Relaxed structures from a DFT study of WF6 adsorbed on AlN(0001), with NH2 on three in four of the top Al atoms and NH3 on the rest

They can include metastable forms and reference structures, such as a clean host or a free molecule. Learned potentials proposed many of the starting structures, and made any amorphous part.

A slab (Al48F6H36N60W), relaxed in r2SCAN+rVV10 with the first 57 atoms held:
151
Lattice="10.7517 0 0 -5.3759 9.3113 0 0 0 33" pbc="T T F"
H 1.787 0.009 5
H -0.886 1.552 5
H 1.786 3.095 5
H 7.163 3.113 5
H 4.49 4.656 5
H 1.787 6.216 5
H 7.163 6.199 5
H -0.885 7.759 5
H 1.787 9.303 5
N 7.169 0.002 6.022
N 4.48 1.552 6.023
N 9.854 1.552 6.022
N 1.793 3.106 6.022
N 7.169 3.103 6.022
N -0.896 4.656 6.023
N 4.478 4.656 6.022
N -3.583 6.209 6.023
N 1.793 6.206 6.022
N -0.897 7.76 6.023
N 4.48 7.759 6.023
N -3.583 9.31 6.023
Al 3.621 0.063 6.587
Al 0.896 1.552 6.617
Al 6.199 1.552 6.587
Al 3.62 3.041 6.587
Al -1.755 3.167 6.587
Al 0.823 4.656 6.587
Al 6.272 4.656 6.617
Al -1.755 6.144 6.587
Al 3.62 6.271 6.587
Al 0.896 7.76 6.617
Al 6.199 7.759 6.587
Al 3.621 9.248 6.587
N 3.584 0 8.482
N 8.96 0 8.482
N 0.896 1.552 8.482
N 6.272 1.552 8.482
N -1.792 3.104 8.482
N 3.584 3.104 8.482
N 0.896 4.656 8.482
N 6.272 4.656 8.482
N -1.792 6.207 8.482
N 3.584 6.207 8.482
N -4.48 7.759 8.482
N 0.896 7.759 8.482
Al 1.792 0 9.07
Al 7.168 0 9.07
Al -0.896 1.552 9.07
Al 4.48 1.552 9.07
Al 1.792 3.104 9.07
Al 7.168 3.104 9.07
Al -0.896 4.656 9.07
Al 4.48 4.656 9.07
Al -3.584 6.207 9.07
Al 1.792 6.207 9.07
Al -0.896 7.759 9.07
Al 4.48 7.759 9.07
N 1.791 0.008 10.945
N 7.163 6.202 10.945
N -0.889 7.757 10.946
N -0.892 1.55 10.951
N 4.48 1.554 10.957
N 1.786 3.103 10.951
N 7.169 3.108 10.952
N -0.894 4.654 10.959
N 4.484 4.651 10.951
N 1.793 6.212 10.951
N 4.478 7.759 10.958
N 1.787 9.31 10.951
Al 8.953 0.004 11.564
Al 0.895 1.554 11.582
Al 6.277 1.556 11.567
Al 3.575 3.106 11.567
Al 8.96 3.097 11.568
Al 0.903 4.662 11.568
Al 6.271 4.654 11.582
Al -1.798 6.211 11.554
Al 3.585 6.198 11.565
Al -4.472 7.763 11.55
Al 0.898 7.759 11.582
Al -1.792 9.304 11.553
N -1.805 6.212 13.43
N 3.597 6.192 13.449
N -4.468 7.768 13.424
N -1.789 9.298 13.427
N 3.572 9.309 13.448
N 0.894 1.554 13.461
N 6.274 1.565 13.451
N -1.783 3.096 13.453
N 3.563 3.098 13.452
N 0.902 4.676 13.454
N 6.271 4.655 13.461
N 0.898 7.758 13.462
Al 4.474 1.544 13.971
Al -0.9 4.665 13.973
Al 4.49 7.758 13.956
Al 1.802 0.005 14.062
Al 7.154 0.005 14.087
Al 9.857 1.537 14.09
Al 1.767 3.11 14.086
Al 7.178 3.114 14.09
Al 4.485 4.631 14.084
Al 1.811 6.225 14.088
Al 7.158 6.214 14.064
Al -0.896 7.75 14.064
N 1.878 0.107 15.92
N 7.008 0.058 15.929
N 9.885 1.385 15.936
N 4.421 1.467 15.902
N 1.576 3.167 15.929
N 7.295 3.22 15.934
N 4.531 4.44 15.924
N -0.942 4.751 15.904
N 7.031 6.23 15.927
N 1.956 6.361 15.932
N -0.847 7.636 15.925
N 4.581 7.755 15.88
H 1.031 0.571 16.244
H 5.208 0.885 16.214
H 3.515 1.026 16.173
H -1.842 4.363 16.214
H 7.055 5.262 16.246
H -0.871 5.756 16.176
H 5.413 7.189 16.157
H 3.706 7.365 16.243
H -0.022 8.144 16.241
H 4.694 8.728 16.19
H 4.516 2.418 16.271
H -0.169 4.193 16.275
H 7.175 0.922 16.422
H 9.06 1.093 16.438
H 7.957 2.641 16.429
H 1.783 4.039 16.395
H 3.674 4.185 16.394
H 2.607 5.756 16.411
H -2.95 6.669 16.415
H -1.612 8.093 16.407
H -3.508 8.533 16.412
H -0.352 2.076 16.468
H 1.89 2.401 16.509
H 6.439 3.313 16.465
H 5.036 5.094 16.507
H 1.136 6.49 16.51
H 1.979 8.588 16.469
F 4.191 6.282 18.605
F 5.951 8.21 18.646
F 3.407 8.766 18.594
W 4.5 7.75 19.681
F 3.042 7.292 20.706
F 5.586 6.732 20.76
F 4.795 9.214 20.753

A slab (Al48F6H36N60W), relaxed in r2SCAN+rVV10 with the first 57 atoms held:
151
Lattice="10.7517 0 0 -5.3759 9.3113 0 0 0 33" pbc="T T F"
H 1.787 0.009 5
H -0.886 1.552 5
H 1.786 3.095 5
H 7.163 3.113 5
H 4.49 4.656 5
H 1.787 6.216 5
H 7.163 6.199 5
H -0.885 7.759 5
H 1.787 9.303 5
N 7.169 0.002 6.022
N 4.48 1.552 6.023
N 9.854 1.552 6.022
N 1.793 3.106 6.022
N 7.169 3.103 6.022
N -0.896 4.656 6.023
N 4.478 4.656 6.022
N -3.583 6.209 6.023
N 1.793 6.206 6.022
N -0.897 7.76 6.023
N 4.48 7.759 6.023
N -3.583 9.31 6.023
Al 3.621 0.063 6.587
Al 0.896 1.552 6.617
Al 6.199 1.552 6.587
Al 3.62 3.041 6.587
Al -1.755 3.167 6.587
Al 0.823 4.656 6.587
Al 6.272 4.656 6.617
Al -1.755 6.144 6.587
Al 3.62 6.271 6.587
Al 0.896 7.76 6.617
Al 6.199 7.759 6.587
Al 3.621 9.248 6.587
N 3.584 0 8.482
N 8.96 0 8.482
N 0.896 1.552 8.482
N 6.272 1.552 8.482
N -1.792 3.104 8.482
N 3.584 3.104 8.482
N 0.896 4.656 8.482
N 6.272 4.656 8.482
N -1.792 6.207 8.482
N 3.584 6.207 8.482
N -4.48 7.759 8.482
N 0.896 7.759 8.482
Al 1.792 0 9.07
Al 7.168 0 9.07
Al -0.896 1.552 9.07
Al 4.48 1.552 9.07
Al 1.792 3.104 9.07
Al 7.168 3.104 9.07
Al -0.896 4.656 9.07
Al 4.48 4.656 9.07
Al -3.584 6.207 9.07
Al 1.792 6.207 9.07
Al -0.896 7.759 9.07
Al 4.48 7.759 9.07
N 1.79 0.007 10.946
N 7.162 6.203 10.946
N -0.889 7.757 10.946
N -0.892 1.548 10.952
N 4.48 1.554 10.958
N 1.787 3.103 10.951
N 7.168 3.108 10.951
N -0.894 4.654 10.958
N 4.483 4.651 10.951
N 1.794 6.212 10.951
N 4.478 7.759 10.958
N 1.788 9.31 10.951
Al 8.954 0.003 11.567
Al 0.895 1.554 11.583
Al 6.277 1.555 11.567
Al 3.575 3.107 11.568
Al 8.96 3.096 11.566
Al 0.903 4.661 11.566
Al 6.27 4.654 11.582
Al -1.798 6.211 11.551
Al 3.586 6.199 11.568
Al -4.474 7.763 11.553
Al 0.898 7.759 11.581
Al -1.793 9.305 11.553
N -1.784 3.095 13.449
N -1.805 6.212 13.426
N -4.47 7.768 13.428
N -1.79 9.299 13.428
N 0.896 1.554 13.463
N 6.274 1.563 13.451
N 3.564 3.099 13.453
N 0.902 4.675 13.451
N 6.27 4.653 13.46
N 3.598 6.193 13.453
N 0.898 7.758 13.459
N 3.572 9.308 13.452
Al 4.474 1.545 13.971
Al -0.9 4.664 13.963
Al 4.489 7.758 13.972
Al 1.801 0.004 14.066
Al 7.154 0.004 14.089
Al 9.858 1.538 14.09
Al 1.768 3.111 14.087
Al 7.178 3.112 14.088
Al 4.486 4.632 14.086
Al 1.809 6.225 14.086
Al 7.158 6.212 14.06
Al -0.897 7.749 14.056
N 1.878 0.107 15.925
N 7.005 0.057 15.933
N 9.889 1.388 15.934
N 4.423 1.472 15.902
N 1.579 3.171 15.929
N 7.295 3.215 15.93
N 4.536 4.445 15.929
N -0.94 4.752 15.892
N 7.04 6.229 15.921
N 1.952 6.362 15.927
N -0.855 7.648 15.92
N 4.586 7.756 15.903
H 1.028 0.572 16.243
H 5.207 0.886 16.215
H 3.516 1.036 16.177
H -1.837 4.362 16.206
H 7.08 5.265 16.247
H -0.872 5.756 16.162
H 5.42 7.194 16.177
H -0.017 8.13 16.243
H 4.698 8.731 16.212
H 4.524 2.423 16.268
H -0.163 4.199 16.266
H 3.716 7.365 16.275
H 7.173 0.925 16.419
H 9.055 1.11 16.428
H 7.966 2.658 16.438
H 1.785 4.043 16.398
H 3.683 4.191 16.406
H 2.613 5.753 16.389
H -2.935 6.681 16.389
H -1.611 8.13 16.391
H -3.504 8.537 16.424
H -0.351 2.081 16.464
H 1.887 2.403 16.51
H 6.448 3.332 16.471
H 5.056 5.095 16.503
H 1.14 6.469 16.519
H 1.978 8.584 16.469
F -0.157 6.035 18.63
F -2.446 4.797 18.695
F -2.378 7.405 18.665
W -1.638 6.094 19.726
F -0.901 4.784 20.79
F -3.117 6.142 20.82
F -0.824 7.383 20.753

A slab (Al48F6H36N60W), relaxed in r2SCAN+rVV10 with the first 57 atoms held:
151
Lattice="10.7517 0 0 -5.3759 9.3113 0 0 0 33" pbc="T T F"
H 1.787 0.009 5
H -0.886 1.552 5
H 1.786 3.095 5
H 7.163 3.113 5
H 4.49 4.656 5
H 1.787 6.216 5
H 7.163 6.199 5
H -0.885 7.759 5
H 1.787 9.303 5
N 7.169 0.002 6.022
N 4.48 1.552 6.023
N 9.854 1.552 6.022
N 1.793 3.106 6.022
N 7.169 3.103 6.022
N -0.896 4.656 6.023
N 4.478 4.656 6.022
N -3.583 6.209 6.023
N 1.793 6.206 6.022
N -0.897 7.76 6.023
N 4.48 7.759 6.023
N -3.583 9.31 6.023
Al 3.621 0.063 6.587
Al 0.896 1.552 6.617
Al 6.199 1.552 6.587
Al 3.62 3.041 6.587
Al -1.755 3.167 6.587
Al 0.823 4.656 6.587
Al 6.272 4.656 6.617
Al -1.755 6.144 6.587
Al 3.62 6.271 6.587
Al 0.896 7.76 6.617
Al 6.199 7.759 6.587
Al 3.621 9.248 6.587
N 3.584 0 8.482
N 8.96 0 8.482
N 0.896 1.552 8.482
N 6.272 1.552 8.482
N -1.792 3.104 8.482
N 3.584 3.104 8.482
N 0.896 4.656 8.482
N 6.272 4.656 8.482
N -1.792 6.207 8.482
N 3.584 6.207 8.482
N -4.48 7.759 8.482
N 0.896 7.759 8.482
Al 1.792 0 9.07
Al 7.168 0 9.07
Al -0.896 1.552 9.07
Al 4.48 1.552 9.07
Al 1.792 3.104 9.07
Al 7.168 3.104 9.07
Al -0.896 4.656 9.07
Al 4.48 4.656 9.07
Al -3.584 6.207 9.07
Al 1.792 6.207 9.07
Al -0.896 7.759 9.07
Al 4.48 7.759 9.07
N 1.79 0.006 10.941
N 1.789 3.103 10.948
N 4.483 4.657 10.949
N 7.164 6.203 10.944
N -0.884 7.758 10.947
N 9.858 1.545 10.955
N 4.484 1.555 10.96
N 7.162 3.104 10.952
N -0.894 4.653 10.95
N 1.791 6.214 10.957
N 4.477 7.763 10.962
N 1.791 9.307 10.952
Al -1.794 6.21 11.549
Al -1.794 9.304 11.546
Al 8.949 0.002 11.582
Al 6.282 1.546 11.572
Al 0.899 1.553 11.576
Al 3.58 3.112 11.562
Al 8.957 3.099 11.555
Al 0.899 4.658 11.565
Al 6.27 4.655 11.581
Al 3.585 6.203 11.57
Al -4.473 7.762 11.553
Al 0.901 7.765 11.592
N 3.578 3.108 13.443
N 8.956 3.1 13.427
N 0.894 4.664 13.449
N -1.793 6.211 13.42
N -4.467 7.766 13.426
N -1.795 9.302 13.414
N 6.283 1.537 13.467
N 0.903 1.555 13.451
N 6.269 4.655 13.457
N 3.593 6.202 13.455
N 0.905 7.773 13.484
N 3.562 9.31 13.483
Al 4.473 1.546 13.951
Al -0.906 4.656 13.977
Al 4.496 7.756 13.989
Al 1.8 0.007 14.059
Al 7.153 0.006 14.149
Al -0.89 1.56 14.064
Al 1.785 3.11 14.083
Al 7.175 3.108 14.08
Al 4.486 4.644 14.093
Al -3.58 6.207 14.055
Al 1.8 6.21 14.076
Al -0.901 7.76 14.052
N 1.912 0.106 15.915
N -0.789 1.505 15.9
N 4.42 1.496 15.863
N 1.67 3.189 15.924
N 7.224 3.191 15.918
N 4.525 4.529 15.936
N -0.993 4.673 15.911
N 7.102 6.244 15.912
N 1.931 6.309 15.907
N -0.87 7.689 15.888
N 4.706 7.777 15.906
H 3.52 1.038 16.134
H 5.588 7.247 16.124
H 8.322 0.246 16.208
H 0.021 2.064 16.173
H 4.487 2.443 16.244
H -1.885 4.211 16.183
H -0.984 5.654 16.231
H 2.066 8.197 16.179
H 4.809 8.756 16.213
N 1.976 9.233 16.159
H 1.116 0.58 16.326
H 5.186 0.964 16.265
H 6.323 3.515 16.265
H 1.788 4.102 16.341
H -0.209 4.151 16.307
H 7.09 5.309 16.308
H 2.727 5.849 16.327
H -2.835 6.678 16.333
H 0.018 7.848 16.335
H 3.706 4.229 16.442
H 3.941 7.375 16.436
H -1.528 8.238 16.425
H -3.431 8.531 16.404
H 9.22 1.884 16.469
H 7.413 2.357 16.455
H 2.041 2.488 16.549
H 5.06 5.159 16.518
H 1.172 6.301 16.572
F 5.89 1.284 18.085
F 8.269 1.491 18.2
F 0.766 7.869 18.18
F 3.159 8.137 18.228
W 7.171 0.046 18.643
F 0.579 9.301 20.044
F 8.241 0.152 20.151

A slab (Al48F6H36N60W), relaxed in r2SCAN+rVV10 with the first 57 atoms held:
151
Lattice="10.7517 0 0 -5.3759 9.3113 0 0 0 33" pbc="T T F"
H 1.787 0.009 5
H -0.886 1.552 5
H 1.786 3.095 5
H 7.163 3.113 5
H 4.49 4.656 5
H 1.787 6.216 5
H 7.163 6.199 5
H -0.885 7.759 5
H 1.787 9.303 5
N 7.169 0.002 6.022
N 4.48 1.552 6.023
N 9.854 1.552 6.022
N 1.793 3.106 6.022
N 7.169 3.103 6.022
N -0.896 4.656 6.023
N 4.478 4.656 6.022
N -3.583 6.209 6.023
N 1.793 6.206 6.022
N -0.897 7.76 6.023
N 4.48 7.759 6.023
N -3.583 9.31 6.023
Al 3.621 0.063 6.587
Al 0.896 1.552 6.617
Al 6.199 1.552 6.587
Al 3.62 3.041 6.587
Al -1.755 3.167 6.587
Al 0.823 4.656 6.587
Al 6.272 4.656 6.617
Al -1.755 6.144 6.587
Al 3.62 6.271 6.587
Al 0.896 7.76 6.617
Al 6.199 7.759 6.587
Al 3.621 9.248 6.587
N 3.584 0 8.482
N 8.96 0 8.482
N 0.896 1.552 8.482
N 6.272 1.552 8.482
N -1.792 3.104 8.482
N 3.584 3.104 8.482
N 0.896 4.656 8.482
N 6.272 4.656 8.482
N -1.792 6.207 8.482
N 3.584 6.207 8.482
N -4.48 7.759 8.482
N 0.896 7.759 8.482
Al 1.792 0 9.07
Al 7.168 0 9.07
Al -0.896 1.552 9.07
Al 4.48 1.552 9.07
Al 1.792 3.104 9.07
Al 7.168 3.104 9.07
Al -0.896 4.656 9.07
Al 4.48 4.656 9.07
Al -3.584 6.207 9.07
Al 1.792 6.207 9.07
Al -0.896 7.759 9.07
Al 4.48 7.759 9.07
N 1.79 0.007 10.945
N 7.162 6.203 10.945
N -0.889 7.757 10.946
N -0.892 1.549 10.952
N 4.481 1.554 10.958
N 1.787 3.103 10.951
N 7.169 3.108 10.952
N -0.894 4.654 10.957
N 4.483 4.651 10.951
N 1.794 6.212 10.951
N 4.478 7.759 10.958
N 1.788 9.31 10.951
Al 8.954 0.003 11.567
Al 0.895 1.553 11.583
Al 6.278 1.556 11.567
Al 3.576 3.107 11.567
Al 8.96 3.097 11.568
Al 0.902 4.661 11.567
Al 6.271 4.654 11.583
Al -1.798 6.21 11.551
Al 3.586 6.199 11.567
Al -4.473 7.762 11.553
Al 0.899 7.759 11.579
Al -1.793 9.305 11.551
N -1.805 6.21 13.425
N -4.47 7.768 13.428
N -1.79 9.299 13.425
N 0.896 1.553 13.462
N 6.275 1.563 13.452
N -1.783 3.096 13.452
N 3.564 3.099 13.452
N 0.901 4.675 13.452
N 6.27 4.654 13.462
N 3.598 6.193 13.452
N 0.9 7.759 13.457
N 3.572 9.308 13.452
Al 4.474 1.544 13.97
Al -0.9 4.665 13.971
Al -0.896 7.748 14.049
Al 4.49 7.758 13.972
Al 1.801 0.004 14.065
Al 7.155 0.004 14.088
Al 9.859 1.538 14.09
Al 1.767 3.111 14.086
Al 7.178 3.112 14.09
Al 4.486 4.631 14.086
Al 1.81 6.225 14.084
Al 7.16 6.213 14.064
N 7.012 0.044 15.933
N 1.876 0.102 15.928
N 9.886 1.381 15.933
N 4.418 1.475 15.9
N 1.576 3.168 15.928
N 7.297 3.213 15.934
N 4.531 4.441 15.929
N -0.947 4.753 15.903
N 7.033 6.226 15.922
N 1.948 6.361 15.926
N -0.857 7.649 15.909
N 4.585 7.749 15.903
H 1.027 0.572 16.241
H 5.198 0.893 16.226
H 3.513 1.038 16.177
H -1.846 4.357 16.21
H 7.065 5.26 16.243
H -0.885 5.755 16.179
H 5.419 7.183 16.173
H -0.027 8.149 16.226
H 4.7 8.721 16.216
H 4.515 2.428 16.264
H -0.171 4.2 16.278
H 3.715 7.359 16.275
H 7.158 0.9 16.447
H 9.052 1.088 16.419
H 7.955 2.625 16.423
H 1.779 4.039 16.398
H 3.675 4.19 16.401
H 2.603 5.75 16.394
H -2.957 6.674 16.416
H -1.626 8.131 16.361
H -3.522 8.527 16.417
H -0.367 2.078 16.471
H 1.88 2.4 16.511
H 6.443 3.309 16.468
H 5.05 5.09 16.505
H 1.128 6.466 16.509
H 1.967 8.559 16.462
F -0.295 9.193 18.641
F 0.095 6.607 18.695
F -2.332 7.573 18.709
W -0.826 7.813 19.741
F -1.366 6.44 20.841
F 0.682 8.061 20.766
F -1.736 9.01 20.803
